Relaxed structures from a DFT study of N in place of O at the 180° domain wall on (100) in polar orthorhombic (Pca21) ZrO2

They can include metastable forms and reference structures, such as a clean host or a free molecule. Learned potentials proposed many of the starting structures, and made any amorphous part.

The defect with the wall at one place (NO127Zr64, charge -1), relaxed in r2SCAN+rVV10:
192
Lattice="5.0826 5.0604 0 -5.0826 5.0604 0 0.0006 -0.3005 42.2086" pbc="T T T"
O -1.283 3.887 0.136
O 3.8 3.887 0.136
O -3.858 6.151 0.477
O 1.224 6.151 0.477
Zr -0.178 2.45 1.171
Zr -0.178 7.511 1.171
Zr -2.686 4.817 1.466
Zr 2.397 4.817 1.466
O -1.035 5.918 2.119
O 4.048 5.918 2.119
O 1.115 3.465 2.496
O 1.115 8.525 2.496
O -1.431 3.486 2.761
O -1.432 8.546 2.761
O -3.506 5.877 3.195
O 1.577 5.877 3.195
Zr -0.183 4.851 3.805
Zr 4.9 4.851 3.805
Zr 2.37 2.462 4.114
Zr 2.371 7.522 4.114
O -0.914 1.467 4.691
O -0.914 6.528 4.691
O 1.112 3.847 5.149
O 1.112 8.907 5.149
O -1.434 3.85 5.382
O 3.649 3.85 5.382
O -3.443 6.532 5.866
O 1.639 6.532 5.865
Zr -0.172 2.496 6.445
Zr -0.171 7.557 6.444
Zr -2.706 4.854 6.761
Zr 2.376 4.853 6.76
O -0.885 5.86 7.297
O 4.198 5.859 7.297
O 1.114 3.491 7.801
O 1.114 8.551 7.802
O -1.427 3.494 8.011
O -1.427 8.554 8.011
O -3.417 5.869 8.512
O 1.666 5.869 8.512
Zr -0.168 4.871 9.082
Zr 4.915 4.87 9.081
Zr 2.377 2.507 9.404
Zr 2.376 7.566 9.404
O -0.868 1.517 9.922
O -0.869 6.577 9.923
O -3.965 3.891 10.441
O 1.117 3.891 10.441
O -1.427 3.885 10.642
O 3.656 3.885 10.641
O -3.412 6.58 11.15
O 1.67 6.58 11.149
Zr -0.16 2.53 11.721
Zr -0.161 7.591 11.722
Zr -2.7 4.885 12.043
Zr 2.382 4.884 12.045
O -0.867 0.827 12.555
O -0.868 5.888 12.553
O 1.119 3.515 13.076
O 1.12 8.577 13.079
O -1.419 3.529 13.28
O -1.421 8.586 13.28
O -3.409 5.895 13.779
O 1.673 5.899 13.776
Zr -0.158 4.901 14.36
Zr 4.924 4.902 14.363
Zr 2.38 2.527 14.687
Zr 2.383 7.601 14.683
O -0.871 1.542 15.198
O -0.873 6.596 15.196
O -3.953 3.929 15.714
O 1.124 3.919 15.702
O -1.417 3.912 15.931
O 3.671 3.908 15.912
O 1.667 1.543 16.416
O 1.646 6.603 16.384
Zr -0.157 2.57 17.023
Zr -0.15 7.623 17
Zr -2.687 4.912 17.346
Zr 2.382 4.918 17.292
O -0.906 0.884 17.843
O -0.903 5.968 17.87
O 1.129 3.571 18.322
O 1.118 8.611 18.354
O -1.392 3.605 18.606
O 3.658 3.567 18.567
O 1.638 5.962 18.949
O -3.502 5.958 19.011
Zr 4.895 4.939 19.638
Zr -0.098 5.018 19.689
Zr 2.338 2.55 19.925
Zr 2.354 7.606 19.999
O -0.956 1.525 20.544
O -1.085 6.56 20.543
O 1.09 3.848 20.943
O -3.976 3.968 20.978
O 3.642 3.944 21.215
O -1.425 3.932 21.283
N 1.4 6.471 21.513
O 1.489 1.482 21.629
Zr -0.122 7.622 22.243
Zr -0.14 2.585 22.289
Zr 2.341 5.001 22.52
Zr -2.717 4.97 22.564
O -1.328 1.268 23.288
O -1.334 6.329 23.291
O 1.246 3.549 23.601
O 1.262 8.601 23.609
O -1.268 3.75 23.902
O 3.823 3.746 23.914
O -3.791 6.026 24.231
O 1.302 6.025 24.248
Zr -2.384 2.319 24.9
Zr -2.378 7.389 24.888
Zr 0.123 4.692 25.185
Zr 0.117 9.742 25.179
O -1.517 5.805 25.888
O 3.571 5.806 25.894
O 1.408 3.35 26.242
O 1.407 8.406 26.246
O -1.129 3.364 26.524
O -1.13 8.423 26.529
O -4.13 5.756 26.964
O 0.95 5.756 26.966
Zr -2.377 4.737 27.527
Zr 2.706 4.734 27.529
Zr 0.154 2.341 27.832
Zr 0.155 7.403 27.837
O -1.634 6.399 28.466
O 3.447 6.399 28.466
O -3.667 3.719 28.904
O 1.415 3.717 28.902
O -1.123 3.733 29.144
O 3.959 3.734 29.146
O 0.892 1.351 29.635
O 0.893 6.411 29.636
Zr -2.382 2.373 30.169
Zr -2.384 7.432 30.169
Zr -4.928 4.73 30.483
Zr 0.154 4.73 30.482
O -1.657 5.747 31.073
O 3.426 5.747 31.074
O 1.419 3.379 31.557
O 1.42 8.439 31.557
O -1.124 3.37 31.776
O -1.124 8.43 31.777
O 0.876 0.69 32.28
O 0.876 5.75 32.28
Zr -2.38 4.755 32.808
Zr 2.702 4.755 32.808
Zr 0.162 2.387 33.128
Zr 0.162 7.447 33.128
O -1.663 6.447 33.705
O 3.42 6.447 33.705
O -3.662 3.763 34.195
O 1.421 3.762 34.195
O -1.12 3.767 34.413
O 3.963 3.767 34.413
O 0.885 1.396 34.912
O 0.885 6.456 34.912
Zr -2.382 2.405 35.452
Zr -2.382 7.465 35.451
Zr -4.917 4.763 35.766
Zr 0.165 4.763 35.766
O -1.641 5.789 36.349
O 3.441 5.789 36.349
O -3.655 3.41 36.827
O 1.428 3.411 36.827
O -1.118 3.413 37.065
O -1.118 8.474 37.065
O 0.91 0.733 37.52
O 0.91 5.794 37.52
Zr -2.376 4.797 38.099
Zr 2.707 4.797 38.099
Zr 0.176 2.407 38.406
Zr 0.176 7.468 38.406
O -1.581 1.381 39.018
O -1.581 6.442 39.018
O -3.657 3.773 39.449
O 1.425 3.773 39.449
O -1.121 3.794 39.717
O 3.961 3.794 39.717
O 1.03 1.34 40.093
O 1.03 6.4 40.093
Zr -2.402 2.442 40.746
Zr 2.68 2.442 40.746
Zr -4.91 4.809 41.041
Zr 0.172 4.809 41.041
O -1.229 1.108 41.735
O -1.229 6.169 41.735
O 1.277 3.372 42.076
O 1.277 8.432 42.076

The defect with the wall at one place (NO127Zr64, charge -1), relaxed in r2SCAN+rVV10:
192
Lattice="5.0826 5.0604 0 -5.0826 5.0604 0 0.0006 -0.3005 42.2086" pbc="T T T"
O -1.285 3.886 0.133
O 3.798 3.886 0.133
O -3.862 6.135 0.491
O 1.22 6.135 0.491
Zr -0.201 2.421 1.166
Zr -0.201 7.482 1.166
Zr -2.704 4.776 1.473
Zr 2.379 4.777 1.473
O -1.045 5.876 2.117
O 4.038 5.876 2.117
O 1.103 3.406 2.498
O 1.103 8.466 2.498
O -1.449 3.433 2.757
O -1.449 8.494 2.757
O -3.518 5.808 3.205
O 1.565 5.808 3.205
Zr -0.193 4.78 3.805
Zr -0.193 9.84 3.805
Zr 2.36 2.393 4.114
Zr 2.36 7.453 4.114
O -0.929 1.389 4.691
O -0.929 6.449 4.691
O 1.095 3.76 5.152
O 1.095 8.821 5.152
O -1.446 3.763 5.381
O 3.636 3.763 5.381
O -3.451 6.441 5.867
O 1.631 6.441 5.867
Zr -0.189 2.392 6.444
Zr -0.188 7.452 6.444
Zr -2.723 4.753 6.76
Zr 2.359 4.753 6.76
O -0.894 5.747 7.296
O 4.189 5.746 7.296
O 1.101 3.373 7.802
O 1.101 8.433 7.802
O -1.444 3.374 8.007
O -1.444 8.435 8.007
O -3.433 5.743 8.514
O 1.65 5.743 8.514
Zr -0.18 4.733 9.08
Zr -0.18 9.793 9.08
Zr 2.365 2.376 9.403
Zr 2.364 7.436 9.404
O -0.883 1.376 9.919
O -0.883 6.437 9.919
O 1.101 3.742 10.443
O 1.1 8.803 10.443
O -1.439 3.737 10.638
O 3.643 3.737 10.638
O -3.419 6.426 11.15
O 1.663 6.426 11.15
Zr -0.178 2.361 11.718
Zr -0.179 7.421 11.719
Zr -2.717 4.722 12.042
Zr 2.366 4.721 12.043
O -0.874 5.709 12.549
O 4.209 5.709 12.55
O 1.105 3.334 13.078
O 1.105 8.395 13.079
O -1.438 3.344 13.27
O -1.439 8.403 13.271
O -3.419 5.704 13.783
O 1.663 5.706 13.782
Zr -0.171 4.698 14.356
Zr -0.172 9.759 14.358
Zr 2.37 2.338 14.684
Zr 2.371 7.406 14.68
O -0.875 1.344 15.183
O -0.875 6.402 15.181
O 1.107 3.712 15.71
O 1.11 8.776 15.716
O -1.432 3.703 15.911
O 3.655 3.7 15.904
O -3.413 6.391 16.417
O 1.662 6.394 16.401
Zr -0.174 2.333 17.004
Zr -0.168 7.39 16.994
Zr -2.707 4.686 17.333
Zr 2.368 4.691 17.306
O -0.881 5.697 17.83
O 4.2 5.684 17.82
O 1.119 3.304 18.334
O 1.108 8.362 18.355
O -1.437 8.37 18.545
O -1.412 3.335 18.559
O -3.446 5.684 19.043
O 1.647 5.68 19.002
Zr -0.142 4.681 19.64
Zr -0.177 9.721 19.625
Zr 2.362 2.304 19.943
Zr 2.358 7.35 20.001
O -0.859 1.305 20.474
O -0.961 6.332 20.481
O 1.095 3.623 20.964
O 1.107 8.787 20.987
O -1.423 3.672 21.236
O 3.653 3.665 21.195
N 1.601 6.321 21.642
O -3.452 6.346 21.696
Zr -0.125 7.296 22.237
Zr -0.177 2.273 22.264
Zr 2.354 4.693 22.54
Zr -2.731 4.667 22.577
O -0.988 5.691 23.208
O 4.143 5.679 23.187
O 1.093 3.305 23.612
O 1.105 8.372 23.632
O -1.434 3.266 23.891
O -1.421 8.332 23.923
O -3.576 5.734 24.283
O 1.5 5.73 24.302
Zr -0.152 4.627 24.895
Zr -0.155 9.684 24.901
Zr 2.37 2.271 25.185
Zr 2.353 7.325 25.198
O -1.312 5.966 25.931
O 3.764 5.967 25.924
O -3.827 3.702 26.259
O 1.257 3.7 26.251
O -1.266 3.482 26.523
O -1.266 8.545 26.539
O 1.317 1.226 26.886
O 1.317 6.291 26.891
Zr -2.369 4.926 27.53
Zr 2.712 4.926 27.535
Zr 0.135 2.557 27.825
Zr 0.132 7.621 27.834
O -1.503 1.444 28.526
O -1.505 6.504 28.531
O -3.662 3.903 28.888
O 1.42 3.902 28.884
O -1.116 3.886 29.154
O 3.965 3.886 29.161
O 0.96 1.496 29.602
O 0.962 6.555 29.604
Zr -2.364 2.516 30.168
Zr 2.717 2.514 30.17
Zr -4.916 4.907 30.477
Zr 0.166 4.907 30.475
O -1.623 5.909 31.102
O 3.46 5.91 31.101
O -3.656 3.529 31.54
O 1.425 3.53 31.539
O -1.112 3.516 31.78
O -1.112 8.577 31.782
O 0.907 0.837 32.267
O 0.905 5.897 32.267
Zr -2.372 4.875 32.81
Zr 2.71 4.877 32.81
Zr 0.166 2.515 33.123
Zr 0.166 7.576 33.123
O -1.64 1.496 33.712
O -1.64 6.556 33.712
O -3.654 3.868 34.19
O 1.429 3.868 34.189
O -1.115 3.873 34.417
O 3.967 3.873 34.417
O 0.896 1.492 34.906
O 0.897 6.553 34.906
Zr -2.37 2.493 35.452
Zr 2.712 2.493 35.452
Zr -4.907 4.859 35.764
Zr 0.176 4.859 35.764
O -1.634 5.873 36.352
O 3.448 5.873 36.352
O -3.65 3.489 36.824
O 1.433 3.489 36.824
O -1.108 3.49 37.063
O -1.108 8.55 37.064
O 0.922 0.805 37.517
O 0.922 5.865 37.517
Zr -2.372 4.856 38.098
Zr 2.711 4.856 38.097
Zr 0.18 2.468 38.404
Zr 0.18 7.529 38.404
O -1.573 1.438 39.01
O -1.573 6.499 39.01
O -3.647 3.813 39.452
O 1.436 3.813 39.452
O -1.116 3.842 39.715
O 3.967 3.843 39.715
O 1.035 1.37 40.093
O 1.034 6.431 40.093
Zr -2.391 2.471 40.738
Zr 2.691 2.471 40.738
Zr -4.894 4.827 41.045
Zr 0.188 4.827 41.045
O -1.232 1.114 41.721
O -1.232 6.174 41.721
O 1.272 3.363 42.078
O 1.272 8.423 42.078

The defect with the wall at one place (NO127Zr64, charge -1), relaxed in r2SCAN+rVV10:
192
Lattice="5.0826 5.0604 0 -5.0826 5.0604 0 0.0006 -0.3005 42.2086" pbc="T T T"
O -1.292 3.89 0.137
O 3.791 3.89 0.137
O -3.865 6.157 0.474
O 1.218 6.157 0.474
Zr -0.184 2.455 1.17
Zr -0.185 7.516 1.17
Zr -2.693 4.823 1.463
Zr 2.39 4.823 1.464
O -1.042 5.925 2.118
O 4.04 5.925 2.118
O 1.108 3.473 2.494
O 1.108 8.533 2.494
O -1.438 3.493 2.761
O -1.438 8.553 2.761
O -3.514 5.886 3.193
O 1.569 5.886 3.193
Zr -0.19 4.859 3.803
Zr 4.893 4.859 3.803
Zr 2.363 2.47 4.112
Zr 2.363 7.531 4.112
O -0.921 1.476 4.69
O -0.921 6.536 4.69
O 1.104 3.855 5.147
O 1.104 8.915 5.147
O -1.442 3.859 5.381
O 3.641 3.859 5.381
O -3.451 6.541 5.865
O 1.631 6.541 5.865
Zr -0.18 2.506 6.443
Zr -0.179 7.566 6.442
Zr -2.714 4.863 6.759
Zr 2.369 4.863 6.759
O -0.892 5.869 7.295
O 4.19 5.869 7.295
O 1.105 3.501 7.801
O 1.105 8.561 7.801
O -1.436 3.503 8.008
O -1.436 8.563 8.008
O -3.424 5.878 8.512
O 1.659 5.878 8.512
Zr -0.177 4.881 9.079
Zr 4.906 4.881 9.079
Zr 2.368 2.518 9.402
Zr 2.368 7.578 9.403
O -0.874 1.53 9.919
O -0.875 6.591 9.919
O -3.975 3.903 10.441
O 1.108 3.903 10.441
O -1.437 3.898 10.636
O 3.646 3.898 10.636
O -3.417 6.594 11.151
O 1.665 6.594 11.151
Zr -0.17 2.542 11.718
Zr -0.171 7.603 11.718
Zr -2.709 4.896 12.041
Zr 2.373 4.896 12.043
O -0.87 0.834 12.548
O -0.87 5.894 12.546
O 1.109 3.527 13.08
O 1.109 8.588 13.08
O -1.431 3.537 13.269
O -1.431 8.596 13.27
O -3.408 5.904 13.783
O 1.675 5.905 13.782
Zr -0.17 4.912 14.354
Zr 4.913 4.913 14.357
Zr 2.373 2.547 14.684
Zr 2.374 7.614 14.68
O -0.864 1.566 15.181
O -0.863 6.625 15.18
O -3.967 3.943 15.716
O 1.113 3.939 15.711
O -1.431 3.932 15.905
O 3.655 3.929 15.9
O 1.675 1.566 16.421
O 1.669 6.63 16.408
Zr -0.167 2.581 17.001
Zr -0.161 7.64 16.994
Zr -2.699 4.925 17.331
Zr 2.376 4.931 17.309
O -0.871 0.87 17.812
O -0.869 5.941 17.82
O 1.12 3.559 18.34
O 1.109 8.621 18.36
O -1.408 3.589 18.548
O 3.651 3.567 18.54
O -3.418 5.946 19.049
O 1.67 5.937 19.015
Zr 4.91 4.943 19.62
Zr -0.146 4.955 19.629
Zr 2.37 2.579 19.947
Zr 2.365 7.623 20.004
O -0.827 1.608 20.456
O -0.92 6.636 20.463
O 1.108 3.929 20.97
O -3.967 4.031 20.991
O -1.418 3.981 21.212
O 3.659 3.966 21.179
O 1.665 1.602 21.72
N 1.646 6.649 21.684
Zr -0.114 7.624 22.229
Zr -0.17 2.602 22.254
Zr 2.373 4.987 22.543
Zr -2.72 4.962 22.578
O -0.868 0.912 23.143
O -0.928 5.989 23.169
O 1.092 3.612 23.625
O 1.101 8.68 23.649
O -1.437 3.6 23.872
O 3.657 3.611 23.908
O -3.455 5.994 24.34
O 1.626 5.982 24.365
Zr -0.174 4.993 24.887
Zr 4.905 4.987 24.893
Zr -2.735 2.606 25.202
Zr 2.362 2.616 25.19
O -0.974 1.576 25.838
O -0.969 6.63 25.85
O -3.981 3.968 26.267
O 1.103 3.967 26.261
O -1.432 3.992 26.529
O 3.652 3.992 26.544
O 1.504 1.541 26.92
O 1.508 6.606 26.929
Zr -0.152 2.634 27.534
Zr -0.154 7.695 27.544
Zr -2.724 5.007 27.831
Zr 2.358 5.005 27.834
O -1.315 1.3 28.567
O -1.317 6.36 28.571
O 1.251 3.572 28.889
O 1.253 8.635 28.892
O -1.271 3.785 29.161
O 3.811 3.785 29.168
O -3.772 6.046 29.514
O 1.311 6.046 29.516
Zr -2.378 2.351 30.172
Zr -2.381 7.41 30.175
Zr -4.957 4.719 30.466
Zr 0.124 4.718 30.464
O -1.511 5.832 31.165
O 3.572 5.834 31.164
O 1.408 3.374 31.517
O 1.409 8.433 31.517
O -1.128 3.392 31.794
O -1.128 8.453 31.797
O 0.958 0.725 32.226
O 0.956 5.784 32.227
Zr -2.376 4.76 32.81
Zr 2.706 4.762 32.81
Zr 0.156 2.366 33.112
Zr 0.156 7.426 33.113
O -1.624 6.419 33.742
O 3.458 6.419 33.741
O -3.671 3.745 34.168
O 1.412 3.744 34.167
O -1.127 3.754 34.424
O 3.955 3.754 34.425
O 0.909 1.37 34.887
O 0.91 6.43 34.887
Zr -2.386 2.4 35.454
Zr -2.386 7.46 35.454
Zr -4.927 4.761 35.758
Zr 0.156 4.762 35.758
O -1.629 5.797 36.363
O 3.454 5.797 36.363
O -3.666 3.415 36.814
O 1.416 3.415 36.814
O -1.129 3.415 37.071
O -1.129 8.475 37.071
O 0.916 0.742 37.508
O 0.916 5.802 37.508
Zr -2.384 4.799 38.1
Zr 2.699 4.799 38.099
Zr 0.167 2.405 38.402
Zr 0.167 7.465 38.402
O -1.58 1.376 39.025
O -1.58 6.436 39.025
O -3.667 3.768 39.442
O 1.415 3.768 39.442
O -1.131 3.792 39.72
O 3.951 3.793 39.72
O 1.028 1.335 40.087
O 1.028 6.395 40.087
Zr -2.411 2.442 40.746
Zr 2.671 2.442 40.746
Zr -4.921 4.811 41.037
Zr 0.162 4.811 41.037
O -1.235 1.112 41.736
O -1.235 6.172 41.736
O 1.268 3.377 42.072
O 1.268 8.437 42.072
